Relaxed crystal structures

ZnBe3Se4 (I-42m), relaxed in r2SCAN+rVV10:
{"group": "I-42m", "cell": {"a": 5.278, "c": 10.51}, "sites": [["Zn", "2a", 0, 0, 0], ["Be", "2b", 0, 0, 0.5], ["Be", "4d", 0, 0.5, 0.25], ["Se", "8i", 0.2653, 0.2653, 0.1311]]}

MgBe3Se4 (P-43m), relaxed in r2SCAN+rVV10:
{"group": "P-43m", "cell": {"a": 5.356}, "sites": [["Be", "3c", 0, 0.5, 0.5], ["Mg", "1a", 0, 0, 0], ["Se", "4e", 0.2668, 0.2668, 0.2668]]}

MgBe3Se4 (I-42m), relaxed in r2SCAN+rVV10:
{"group": "I-42m", "cell": {"a": 5.369, "c": 10.606}, "sites": [["Mg", "2a", 0, 0, 0], ["Be", "2b", 0, 0, 0.5], ["Be", "4d", 0, 0.5, 0.25], ["Se", "8i", 0.2721, 0.2721, 0.1339]]}

Cu3TaSe4 (P-43m), relaxed in r2SCAN+rVV10:
{"group": "P-43m", "cell": {"a": 5.614}, "sites": [["Cu", "3d", 0.5, 0, 0], ["Ta", "1a", 0, 0, 0], ["Se", "4e", 0.2515, 0.2515, 0.2515]]}

Zn3BeSe4 (P-43m), relaxed in r2SCAN+rVV10:
{"group": "P-43m", "cell": {"a": 5.518}, "sites": [["Zn", "3c", 0, 0.5, 0.5], ["Be", "1a", 0, 0, 0], ["Se", "4e", 0.2368, 0.2368, 0.2368]]}

ZnBe3Se4 (Pmn21), relaxed in r2SCAN+rVV10:
{"group": "Pmn2_1", "cell": {"a": 7.435, "b": 6.428, "c": 6.126}, "sites": [["Zn", "2a", 0, 0.8354, 0.5], ["Be", "2a", 0, 0.1745, -0.0027], ["Be", "4b", 0.2505, 0.3359, 0.497], ["Se", "2a", 0, 0.8394, 0.8961], ["Se", "2a", 0, 0.1899, 0.3631], ["Se", "4b", 0.2359, 0.3422, 0.8628]]}

ZnBe3Se4 (P-4m2), relaxed in r2SCAN+rVV10:
{"group": "P-4m2", "cell": {"a": 3.716, "c": 10.621}, "sites": [["Zn", "1a", 0, 0, 0], ["Be", "1d", 0, 0, 0.5], ["Be", "2f", 0.5, 0.5, 0.2615], ["Se", "2g", 0, 0.5, 0.144], ["Se", "2g", 0, 0.5, 0.6191]]}
